Relaxed structures from a DFT study of an O vacancy holding one H in amorphous In-Zn oxide (In:Zn = 2:1)

They can include metastable forms and reference structures, such as a clean host or a free molecule. Learned potentials proposed many of the starting structures, and made any amorphous part.

A periodic cell (HIn48O95Zn24, charge -1), relaxed in r2SCAN:
168
Lattice="13.0018 0 0 0 13.0018 0 0 0 13.0018" pbc="T T T"
O 4.431 11.301 0.026
O 3.994 3.99 0.131
O 6.784 5.234 0.099
O 6.867 12.876 0.08
In 8.809 4.717 0.242
O 4.641 7.466 0.341
Zn 12.481 3.721 0.602
Zn 2.707 2.714 0.74
O 7.7 2.843 0.95
O 2.358 6.192 1.064
Zn 0.432 6.408 1.136
In 5.672 3.392 1.259
Zn 5.999 6.463 1.334
O 4.37 1.601 1.438
In 2.916 8.294 1.438
O 9.953 12.123 1.368
O 10.877 3.076 1.621
In 10.891 1.023 1.845
Zn 10.253 10.258 1.756
O 0.099 0.981 1.917
O 12.364 9.972 1.912
In 7.851 12.361 1.911
O 4.843 9.585 1.987
O 12.947 4.84 2.094
O 9.282 5.108 2.229
Zn 4.559 11.473 2.164
O 10.009 8.465 2.337
O 2.859 12.289 2.513
O 5.043 5.08 2.578
O 7.021 7.484 2.55
O 2.43 3.166 2.705
O 0.823 7.663 2.654
In 1.492 10.642 2.684
O 8.839 1.07 2.772
In 2.965 5.263 2.816
In 8.519 3.167 2.95
Zn 0.628 2.555 3.084
In 11.882 8.195 3.125
O 6.061 12.385 3.064
In 11.202 4.564 3.228
In 3.221 1.165 3.348
O 3.513 7.499 3.309
O 6.487 3.002 3.395
In 8.869 6.947 3.366
In 5.436 8.337 3.591
O 8.639 11.224 3.648
Zn 0.034 12.928 3.639
H 0.087 11.384 3.887
O 11.319 0.736 4.022
Zn 6.086 1.239 4.062
O 10.966 6.429 4.176
O 1.377 1.036 4.473
O 9.907 3.325 4.524
O 12.669 3.477 4.504
In 5.99 4.8 4.474
O 8.001 5.252 4.544
In 9.386 12.973 4.546
In 1.788 7.818 4.552
O 2.013 9.934 4.68
O 2.396 5.68 4.837
O 4.412 1.599 4.952
In 6.58 11.43 5.044
O 8.971 8.202 5.1
O 12.658 8.449 5.07
O 5.649 6.853 5.177
O 6.005 9.44 5.235
Zn 9.452 10.038 5.213
O 7.378 0.5 5.297
In 11.39 2.251 5.715
In 0.978 4.505 5.749
O 11.134 11.023 5.814
O 4.633 11.864 5.782
Zn 11.309 7.236 5.971
In 0.138 10.312 5.989
In 9.089 4.517 6.166
In 7.246 7.891 6.213
O 5.124 4.495 6.346
O 8.225 11.068 6.327
O 9.881 0.924 6.353
In 3.363 10.371 6.384
In 4.058 6.347 6.479
O 2.786 8.069 6.473
Zn 4.515 0.617 6.614
In 1.507 0.752 6.56
O 1.748 2.899 6.667
O 0.001 6.037 6.757
O 1.582 11.648 6.785
O 10.947 3.947 6.995
O 12.463 0.964 7.213
O 7.991 6.054 7.221
In 7.945 1.03 7.266
In 10.924 12.36 7.415
O 8.015 3.182 7.511
O 10.592 7.551 7.683
O 0.248 9.177 7.753
O 6.007 0.453 7.93
In 1.245 7.373 7.868
O 3.055 1.018 8.037
In 6.36 4.789 8.041
O 2.681 5.511 7.983
O 7.728 8.748 8.082
O 4.471 10.218 8.247
Zn 8.068 10.776 8.196
O 5.275 6.872 8.307
In 2.798 3.322 8.38
In 12.034 5.064 8.431
O 9.041 12.518 8.411
Zn 12.563 1.875 9.034
O 4.922 3.458 8.967
In 8.891 6.967 8.968
In 11.612 8.86 9.027
O 11.511 11.123 8.992
Zn 5.365 11.801 8.973
O 0.41 3.63 9.164
In 6.111 8.768 9.418
O 2.423 8.058 9.503
In 5.775 1.692 9.637
In 9.02 3.531 9.553
O 10.271 5.265 9.56
O 12.76 6.776 9.601
O 10.699 2.054 9.695
In 3.681 6.392 9.666
Zn 3.282 9.794 9.747
O 7.545 5.013 9.751
O 6.912 10.867 9.799
Zn 9.526 0.521 9.926
O 7.838 1.742 9.932
In 2.626 0.556 10.139
O 0.476 0.555 10.225
In 0.17 11.424 10.173
O 2.28 11.32 10.344
O 4.699 0.034 10.412
O 2.752 2.744 10.426
O 10.19 8.058 10.363
O 7.465 7.643 10.675
O 12.879 9.38 10.732
O 4.69 9.022 10.895
O 4.856 5.504 11.037
Zn 1.091 3.96 11.053
In 1.123 7.61 11.136
Zn 4.379 3.595 11.216
O 2.122 5.731 11.16
Zn 6.719 5.93 11.271
In 11.214 6.246 11.283
Zn 11.063 2.602 11.595
Zn 7.498 11.491 11.581
O 8.976 12.786 11.57
O 5.732 2.172 11.801
O 9.219 3.28 11.76
O 12.062 4.326 11.779
In 8.957 8.512 12.041
In 7.836 1.651 12.183
O 2.572 0.327 12.364
O 0.211 11.598 12.414
O 9.566 6.531 12.547
In 2.39 11.13 12.52
Zn 10.502 12.04 12.474
O 11.366 0.927 12.617
Zn 3.608 5.861 12.599
O 12.579 7.299 12.647
O 10.438 10.029 12.644
In 4.775 0.393 12.682
In 0.475 0.731 12.736
O 1.862 9.031 12.684
O 7.478 9.88 12.716
O 1.024 2.786 12.792
In 5.451 9.368 12.845
In 12.504 9.518 12.853

A periodic cell (HIn48O95Zn24, charge -1), relaxed in HSE06:
168
Lattice="13.0018 0 0 0 13.0018 0 0 0 13.0018" pbc="T T T"
O 4.412 11.3 0.02
O 4.005 3.992 0.147
O 6.782 5.257 0.088
O 6.852 12.868 0.086
In 8.783 4.735 0.23
O 4.629 7.484 0.35
Zn 12.447 3.686 0.599
Zn 2.689 2.749 0.755
O 7.644 2.832 0.935
O 2.373 6.198 1.105
Zn 0.443 6.383 1.159
In 5.653 3.395 1.302
Zn 5.994 6.471 1.327
O 4.371 1.609 1.445
O 9.947 12.129 1.355
In 2.909 8.311 1.456
O 10.835 3.045 1.653
Zn 10.275 10.257 1.737
In 10.917 0.999 1.843
O 0.111 1.008 1.91
O 12.338 9.936 1.883
In 7.863 12.373 1.906
O 4.904 9.596 1.98
O 12.915 4.797 2.08
O 9.243 5.082 2.224
Zn 4.589 11.476 2.175
O 10 8.474 2.356
O 5.046 5.08 2.603
O 7.021 7.433 2.586
O 2.908 12.3 2.578
O 2.438 3.181 2.717
O 0.801 7.601 2.704
In 1.578 10.63 2.702
O 8.852 1.053 2.758
In 2.982 5.281 2.848
In 8.563 3.121 2.881
Zn 0.627 2.587 3.101
In 11.885 8.203 3.113
O 6.103 12.393 3.066
In 11.189 4.56 3.233
In 8.898 6.955 3.347
O 3.52 7.535 3.329
In 3.22 1.184 3.357
O 6.554 3.058 3.426
In 5.454 8.348 3.584
O 8.694 11.247 3.635
Zn 0.055 12.943 3.638
H 0.121 11.371 3.794
O 11.325 0.744 4.012
Zn 6.117 1.283 4.068
O 10.962 6.429 4.119
O 1.385 1.055 4.484
O 9.871 3.343 4.519
O 12.658 3.493 4.529
In 6.055 4.876 4.467
In 9.399 12.988 4.54
O 8.029 5.411 4.637
In 1.777 7.812 4.568
O 1.986 9.922 4.739
O 2.383 5.673 4.834
O 4.43 1.564 4.942
In 6.603 11.446 5.033
O 12.597 8.468 5.07
O 6.255 9.423 5.116
O 5.643 6.901 5.21
O 9.137 8.19 5.163
Zn 9.441 10.083 5.186
O 7.393 0.51 5.287
In 11.367 2.271 5.712
In 0.978 4.511 5.771
O 11.156 11.056 5.821
O 4.656 11.801 5.782
Zn 11.074 7.399 5.897
In 0.114 10.296 6.003
In 9.076 4.506 6.183
In 7.33 7.848 6.176
O 9.886 0.926 6.338
O 5.179 4.533 6.324
O 8.249 11.124 6.316
In 3.283 10.427 6.42
In 4.076 6.355 6.505
O 2.764 8.027 6.48
Zn 4.53 0.575 6.6
In 1.478 0.777 6.566
O 1.748 2.907 6.686
O 0.039 6.008 6.807
O 1.53 11.676 6.769
O 10.928 3.956 6.989
In 7.953 1.02 7.247
O 12.444 0.989 7.21
O 8.007 6.048 7.273
In 10.933 12.373 7.415
O 8.023 3.162 7.512
O 10.609 7.55 7.72
O 0.256 9.172 7.764
O 6.024 0.438 7.921
In 1.234 7.364 7.867
O 3.048 0.991 8.013
In 6.36 4.779 8.047
O 2.721 5.473 7.991
O 7.715 8.746 8.046
O 4.406 10.233 8.228
Zn 8.067 10.778 8.171
O 5.261 6.861 8.342
In 2.842 3.303 8.36
In 12.002 5.089 8.422
O 9.057 12.533 8.399
O 4.934 3.417 8.928
Zn 12.541 1.888 9.041
In 8.914 6.984 8.973
In 11.633 8.857 9.046
O 11.535 11.128 8.982
Zn 5.349 11.782 8.97
O 0.346 3.649 9.181
In 6.13 8.738 9.407
O 2.408 8.024 9.509
In 5.769 1.669 9.622
In 9.006 3.525 9.568
O 10.247 5.268 9.571
O 12.74 6.777 9.632
O 10.67 2.055 9.706
In 3.658 6.365 9.671
Zn 3.276 9.76 9.748
O 7.501 4.938 9.765
O 6.907 10.853 9.767
Zn 9.487 0.527 9.929
O 7.815 1.744 9.954
In 2.621 0.55 10.127
O 0.485 0.545 10.202
In 0.175 11.424 10.176
O 2.274 11.303 10.339
O 4.679 0.028 10.392
O 2.751 2.737 10.393
O 10.201 8.066 10.371
O 7.493 7.609 10.63
O 12.881 9.386 10.742
O 4.724 9.031 10.876
Zn 1.067 3.962 11.036
O 4.828 5.486 11.036
In 1.112 7.603 11.146
Zn 4.365 3.577 11.229
O 2.108 5.733 11.183
Zn 6.696 5.913 11.244
In 11.217 6.241 11.291
Zn 11.029 2.594 11.598
Zn 7.491 11.476 11.564
O 8.952 12.789 11.574
O 5.696 2.136 11.778
O 9.189 3.272 11.784
O 12.022 4.32 11.801
In 8.961 8.502 12.023
In 7.792 1.651 12.179
O 2.569 0.31 12.353
O 0.23 11.597 12.41
O 9.57 6.535 12.546
In 2.386 11.113 12.498
Zn 10.479 12.041 12.468
O 11.385 0.92 12.62
Zn 3.597 5.862 12.614
O 10.434 10.025 12.626
In 4.757 0.39 12.687
In 0.486 0.725 12.738
O 12.587 7.289 12.659
O 1.878 9.02 12.665
O 7.459 9.84 12.66
O 1.017 2.777 12.78
In 5.433 9.375 12.839
In 12.501 9.511 12.848

A periodic cell (In48O96Zn24), relaxed in r2SCAN:
168
Lattice="13.0018 0 0 0 13.0018 0 0 0 13.0018" pbc="T T T"
O 6.889 12.96 0.039
O 6.73 5.274 0.089
O 3.837 4.091 0.207
In 8.762 4.796 0.241
O 4.574 7.59 0.448
Zn 12.642 3.966 0.608
Zn 2.731 2.534 0.671
O 7.747 2.938 0.958
O 2.195 6.294 1.042
In 5.65 3.441 1.165
Zn 0.243 6.715 1.179
O 4.408 1.701 1.34
Zn 5.901 6.478 1.334
O 9.857 12.134 1.333
In 2.749 8.344 1.375
O 2.595 10.373 1.676
In 10.84 1.002 1.843
O 11.428 2.996 1.852
Zn 9.728 10.288 1.858
In 7.76 12.478 1.898
O 0.075 0.721 1.96
O 5.643 9.86 2.028
Zn 4.633 11.474 2.039
O 9.444 5.084 2.195
O 12.932 5.135 2.162
O 4.877 5.136 2.546
O 7.101 7.364 2.504
O 0.764 8.126 2.495
O 10.268 8.616 2.546
In 2.777 5.104 2.608
O 8.816 1.158 2.736
O 2.177 3.053 2.697
O 3.252 12.641 2.655
Zn 0.276 2.505 2.775
In 8.416 3.265 3.034
O 6.075 12.505 3.13
O 6.348 3.021 3.288
In 11.249 4.593 3.325
O 3.536 7.922 3.286
In 12.099 9.016 3.282
In 8.913 6.89 3.421
In 5.57 8.403 3.512
In 2.047 11.247 3.466
O 8.67 11.209 3.541
In 3.081 1.389 3.626
O 12.961 10.885 3.74
Zn 12.791 12.806 3.714
O 11.201 0.723 4.034
Zn 5.991 1.301 4.053
In 5.886 4.817 4.38
O 7.919 5.085 4.398
In 9.261 0.002 4.525
O 9.901 3.279 4.514
O 12.715 3.36 4.485
In 1.861 7.884 4.5
O 2.343 5.71 4.614
O 1.455 0.318 4.655
O 10.577 6.099 4.657
O 8.622 8.318 4.934
O 4.415 1.728 5.103
O 5.638 6.878 5.102
O 12.797 8.305 5.107
O 2.162 10.03 5.127
In 6.444 11.521 5.05
Zn 9.367 10.031 5.226
O 7.311 0.579 5.299
O 5.734 9.489 5.347
In 1.047 4.455 5.638
In 11.33 2.255 5.739
O 11.049 10.888 5.858
O 4.527 11.89 5.885
In 9.211 4.676 6.039
Zn 11.476 7.122 6.037
In 0.127 10.303 6.044
O 9.825 0.89 6.33
O 5.142 4.471 6.283
In 7.135 7.88 6.274
O 8.094 11.098 6.261
In 3.884 9.974 6.406
In 4.096 6.269 6.458
O 2.856 7.937 6.461
O 1.81 2.834 6.566
Zn 4.454 0.647 6.707
In 1.38 0.698 6.722
O 0.07 5.937 6.748
O 10.943 3.933 7.02
O 8.009 6.071 7.14
O 12.341 1.053 7.242
In 7.912 1.097 7.261
O 0.954 11.745 7.367
In 10.882 12.344 7.375
O 8.06 3.235 7.482
O 10.542 7.623 7.61
O 0.276 9.105 7.745
In 1.284 7.311 7.861
O 5.986 0.503 7.978
In 6.426 4.736 7.96
O 2.695 5.45 7.956
O 2.989 1 8.107
O 7.737 8.78 8.072
O 5.33 6.844 8.241
Zn 8.047 10.819 8.158
In 2.759 3.275 8.379
In 12.109 4.954 8.434
O 4.61 10.156 8.377
O 8.989 12.549 8.386
O 4.903 3.516 8.927
In 8.906 6.958 8.924
In 11.552 8.893 8.938
O 11.415 11.092 8.946
Zn 5.405 11.854 9.05
Zn 12.552 1.79 9.116
O 0.481 3.531 9.171
In 0.455 11.306 9.425
In 9.059 3.551 9.514
O 10.316 5.276 9.52
O 12.794 6.712 9.539
O 2.522 8.028 9.46
In 6.172 8.809 9.473
In 3.745 6.329 9.61
In 5.766 1.787 9.668
O 10.708 2.074 9.749
O 7.577 5.048 9.7
O 6.955 10.898 9.821
Zn 9.528 0.532 9.896
O 7.841 1.796 9.95
Zn 3.372 9.752 9.914
O 0.479 0.405 10.182
In 2.614 0.536 10.23
O 10.229 8.062 10.342
O 4.72 0.114 10.45
O 2.353 11.296 10.393
O 2.783 2.734 10.465
O 12.977 9.44 10.472
O 7.522 7.628 10.651
In 1.14 7.576 11.033
O 4.795 8.98 10.992
Zn 1.14 3.922 11.075
O 4.85 5.548 11.096
O 2.141 5.709 11.122
Zn 6.727 5.929 11.222
In 11.214 6.245 11.237
Zn 4.324 3.657 11.294
Zn 11.089 2.639 11.64
Zn 7.555 11.541 11.573
O 9.021 12.825 11.561
O 5.745 2.299 11.825
O 9.258 3.357 11.771
O 12.11 4.361 11.788
In 9.002 8.517 11.995
In 7.869 1.73 12.175
O 2.547 0.336 12.43
O 12.526 7.402 12.53
O 1.781 8.994 12.52
In 12.529 9.591 12.494
Zn 10.504 12.033 12.489
Zn 3.544 5.966 12.608
O 9.594 6.563 12.552
In 4.796 0.428 12.673
O 11.337 0.954 12.658
O 7.618 9.919 12.694
In 2.375 11.116 12.653
In 0.425 0.64 12.777
O 0.997 2.737 12.836
O 10.504 10.009 12.774
O 0.247 11.524 12.778
In 5.564 9.426 12.924
O 4.507 11.334 12.948

A periodic cell (HIn48O95Zn24, charge +1), relaxed in r2SCAN:
168
Lattice="13.0018 0 0 0 13.0018 0 0 0 13.0018" pbc="T T T"
O 6.902 12.939 0.027
O 3.95 4 0.109
O 6.754 5.21 0.112
O 4.442 11.371 0.054
In 8.803 4.748 0.271
O 4.592 7.456 0.338
Zn 2.699 2.625 0.628
Zn 12.642 3.892 0.755
O 7.782 2.852 0.958
O 2.244 6.208 1.045
In 5.708 3.417 1.144
Zn 0.332 6.603 1.185
O 9.876 12.257 1.205
Zn 5.927 6.438 1.324
H 1.463 11.369 1.296
O 4.431 1.643 1.366
In 2.873 8.268 1.434
O 0.187 0.787 1.709
In 10.832 1.122 1.743
O 11.128 3.132 1.744
Zn 9.959 10.293 1.829
In 7.868 12.459 1.855
O 4.689 9.57 1.987
O 12.113 10.358 1.992
Zn 4.63 11.481 2.119
O 9.356 5.101 2.245
O 12.938 5.132 2.282
O 4.913 5.057 2.548
O 6.99 7.48 2.501
O 0.886 8.038 2.544
O 10.104 8.38 2.494
Zn 12.657 12.1 2.46
O 2.245 3.082 2.627
In 2.803 5.153 2.722
O 8.843 1.124 2.828
O 3.172 12.434 2.837
In 8.451 3.236 3.032
In 11.988 8.576 3.121
O 6.156 12.292 3.087
Zn 0.537 1.972 3.24
In 3.446 1.47 3.297
O 6.378 2.956 3.289
In 11.229 4.542 3.328
O 3.481 7.513 3.297
In 8.831 6.885 3.389
O 8.857 11.082 3.435
O 11.506 0.235 3.634
In 5.411 8.286 3.561
Zn 6.24 1.228 4.074
In 5.866 4.74 4.411
O 7.881 5.064 4.411
In 9.572 12.828 4.38
O 1.66 0.944 4.541
O 12.681 3.24 4.53
In 1.804 7.84 4.505
O 9.911 3.244 4.559
O 2.312 5.672 4.745
O 10.585 6.054 4.689
In 2.444 11.938 4.666
O 4.577 1.552 5.005
O 8.623 8.217 4.998
O 2.092 9.915 4.978
O 12.694 8.345 5.058
In 6.412 11.465 5.094
O 5.611 6.828 5.163
Zn 9.341 9.959 5.151
O 7.456 0.36 5.253
O 5.632 9.467 5.314
In 0.887 4.516 5.64
O 11.059 10.898 5.768
O 4.3 11.82 5.818
In 11.303 2.352 5.895
In 9.2 4.723 6.023
Zn 11.389 7.15 6.064
In 0.065 10.208 6.093
O 9.953 0.808 6.168
O 5.099 4.423 6.317
In 7.112 7.848 6.321
O 8.02 10.889 6.258
O 1.17 11.94 6.422
In 4.045 6.222 6.492
O 2.809 7.916 6.483
In 3.826 9.813 6.45
In 1.342 1.01 6.647
Zn 4.436 0.671 6.702
O 1.762 3.058 6.708
O 0.026 6.016 6.803
O 10.908 4.012 7.103
In 7.988 1.053 7.157
O 8.004 6.052 7.178
O 12.355 1.108 7.343
In 10.98 12.34 7.331
O 8.07 3.182 7.425
O 10.576 7.64 7.691
O 0.307 9.131 7.801
O 6.019 0.435 7.879
O 2.967 1.041 8.049
In 6.418 4.723 7.963
In 1.28 7.315 7.96
O 2.727 5.566 8.097
O 7.74 8.746 8.113
O 5.314 6.94 8.225
Zn 8.089 10.784 8.161
O 9.071 12.533 8.291
O 4.554 10.192 8.373
In 2.785 3.42 8.453
In 12.051 5.098 8.512
O 4.948 3.457 8.928
O 11.589 11.116 8.881
In 8.901 6.981 8.975
Zn 5.448 11.835 9.01
In 11.629 8.86 9.064
Zn 12.532 1.964 9.164
O 0.426 3.691 9.258
In 9.044 3.572 9.476
O 2.435 8.163 9.541
In 6.164 8.818 9.488
In 5.823 1.717 9.603
O 10.284 5.327 9.612
O 12.777 6.841 9.631
O 10.677 2.131 9.726
O 7.556 5.044 9.685
In 3.774 6.567 9.708
Zn 9.536 0.549 9.84
O 6.976 10.889 9.808
O 7.87 1.761 9.89
Zn 3.281 9.897 9.902
In 2.639 0.613 10.175
In 0.131 11.469 10.194
O 0.487 0.609 10.253
O 4.713 0.075 10.388
O 10.172 8.107 10.392
O 2.777 2.786 10.45
O 2.236 11.379 10.537
O 7.458 7.628 10.703
O 12.869 9.439 10.773
O 4.684 8.988 10.921
O 4.868 5.528 11.027
Zn 1.099 4.107 11.12
Zn 4.408 3.63 11.194
O 2.13 5.855 11.166
In 1.131 7.723 11.202
Zn 6.741 5.887 11.254
In 11.185 6.352 11.347
O 9.038 12.776 11.482
Zn 11.055 2.857 11.617
Zn 7.576 11.497 11.607
O 9.172 3.393 11.714
O 5.782 2.226 11.778
O 12.078 4.514 11.915
In 7.917 1.687 12.139
In 8.894 8.514 12.078
O 12.596 11.762 12.266
O 2.556 0.481 12.386
Zn 10.599 12.117 12.401
In 4.829 0.432 12.621
In 0.372 0.865 12.563
O 11.287 1.209 12.596
Zn 3.56 5.861 12.6
O 9.519 6.567 12.596
O 12.536 7.475 12.689
O 7.399 9.901 12.734
O 0.999 2.903 12.766
O 1.854 9.138 12.782
O 10.29 9.935 12.824
In 2.34 11.296 12.758
In 5.396 9.375 12.867
In 12.385 9.656 12.885

A periodic cell (HIn48O95Zn24, charge +1), relaxed in HSE06:
168
Lattice="13.0018 0 0 0 13.0018 0 0 0 13.0018" pbc="T T T"
O 4.436 11.377 0.049
O 6.889 12.947 0.036
O 3.951 3.985 0.138
O 6.748 5.215 0.105
In 8.778 4.761 0.275
O 4.607 7.447 0.333
Zn 2.679 2.622 0.64
Zn 12.633 3.892 0.754
O 7.74 2.856 0.965
O 2.26 6.202 1.085
In 5.69 3.417 1.188
Zn 0.354 6.635 1.202
H 1.439 11.373 1.213
O 9.848 12.271 1.201
Zn 5.937 6.443 1.328
O 4.429 1.63 1.384
In 2.905 8.252 1.443
O 0.208 0.777 1.693
In 10.834 1.117 1.733
O 11.158 3.106 1.786
Zn 9.943 10.291 1.829
O 12.107 10.349 1.946
In 7.857 12.501 1.861
O 4.722 9.565 1.962
Zn 4.623 11.475 2.122
O 9.352 5.085 2.243
O 12.892 5.154 2.257
Zn 12.66 12.09 2.411
O 6.994 7.452 2.54
O 10.135 8.379 2.523
O 2.235 3.058 2.632
O 4.9 5.058 2.572
O 0.912 8.068 2.552
In 2.794 5.116 2.73
O 8.848 1.146 2.82
O 3.153 12.398 2.868
In 8.457 3.247 3.035
In 12.021 8.604 3.113
O 6.16 12.294 3.083
In 3.415 1.435 3.293
Zn 0.506 1.945 3.263
O 6.401 2.998 3.322
In 11.234 4.537 3.334
O 3.507 7.56 3.318
In 8.857 6.891 3.391
O 8.87 11.11 3.433
O 11.506 0.216 3.588
In 5.429 8.31 3.562
Zn 6.228 1.264 4.094
In 5.889 4.806 4.41
O 7.898 5.106 4.425
In 9.585 12.852 4.352
In 1.825 7.842 4.507
O 1.655 0.935 4.557
O 12.672 3.24 4.565
O 9.903 3.258 4.568
O 2.233 5.682 4.679
O 10.598 6.043 4.697
In 2.446 11.933 4.705
O 4.55 1.541 4.988
O 8.663 8.223 5
O 12.71 8.359 5.045
O 2.105 9.913 5.026
Zn 9.339 9.989 5.143
In 6.409 11.486 5.084
O 7.458 0.374 5.239
O 5.638 6.874 5.199
O 5.638 9.5 5.283
In 0.897 4.513 5.652
O 11.084 10.892 5.783
O 4.303 11.819 5.824
In 11.28 2.382 5.926
In 9.223 4.756 6.013
O 9.972 0.799 6.141
Zn 11.428 7.151 6.061
In 0.074 10.196 6.121
O 8.006 10.907 6.247
O 5.131 4.477 6.311
In 7.172 7.841 6.312
In 3.852 9.801 6.435
O 1.13 11.954 6.409
O 2.827 7.897 6.483
In 4.133 6.284 6.587
Zn 4.44 0.667 6.703
In 1.327 1.018 6.652
O 1.761 3.064 6.729
O 0.046 5.998 6.829
In 7.999 1.032 7.133
O 10.893 4.038 7.115
O 8.008 6.035 7.196
O 12.346 1.125 7.343
In 10.999 12.341 7.316
O 8.09 3.143 7.425
O 10.601 7.606 7.704
O 0.306 9.083 7.794
O 6.036 0.43 7.873
In 6.474 4.613 7.932
O 2.95 1.026 8.037
In 1.301 7.291 7.968
O 2.769 5.566 8.118
O 7.754 8.74 8.096
Zn 8.093 10.789 8.147
O 5.291 7.023 8.29
O 9.097 12.548 8.273
In 2.83 3.418 8.434
O 4.539 10.194 8.353
In 12.031 5.118 8.529
O 11.629 11.104 8.846
O 4.968 3.398 8.866
In 8.916 6.982 8.971
Zn 5.442 11.824 9.002
In 11.65 8.836 9.068
Zn 12.521 1.971 9.174
O 0.382 3.708 9.273
In 9.045 3.566 9.506
In 6.173 8.806 9.467
In 5.821 1.689 9.604
O 10.267 5.333 9.631
O 2.419 8.149 9.552
O 10.661 2.137 9.742
O 7.528 4.98 9.673
In 3.769 6.579 9.747
O 12.776 6.84 9.653
Zn 9.499 0.562 9.839
O 6.977 10.88 9.782
O 7.851 1.775 9.921
Zn 3.28 9.882 9.878
In 2.633 0.616 10.165
In 0.123 11.475 10.192
O 0.489 0.606 10.255
O 4.696 0.067 10.374
O 2.782 2.787 10.416
O 10.185 8.108 10.394
O 2.221 11.369 10.521
O 7.477 7.589 10.65
O 12.87 9.446 10.78
O 4.699 8.985 10.898
O 4.848 5.491 11.021
Zn 1.081 4.123 11.111
Zn 4.389 3.606 11.22
O 2.122 5.873 11.198
Zn 6.722 5.861 11.222
In 1.135 7.74 11.224
In 11.185 6.36 11.362
O 9.008 12.79 11.481
Zn 11.038 2.865 11.631
Zn 7.57 11.484 11.603
O 9.155 3.387 11.747
O 5.751 2.198 11.764
O 12.057 4.527 11.929
In 8.87 8.491 12.05
In 7.878 1.699 12.147
O 12.542 11.762 12.236
O 2.555 0.473 12.363
Zn 10.573 12.163 12.4
In 4.814 0.429 12.624
In 0.377 0.858 12.559
O 11.3 1.219 12.608
Zn 3.559 5.848 12.619
O 9.513 6.566 12.593
O 0.989 2.898 12.749
O 12.538 7.506 12.698
O 7.364 9.857 12.671
In 2.354 11.265 12.716
O 1.959 9.107 12.762
In 5.367 9.373 12.845
In 12.296 9.665 12.845
O 10.225 9.918 12.827
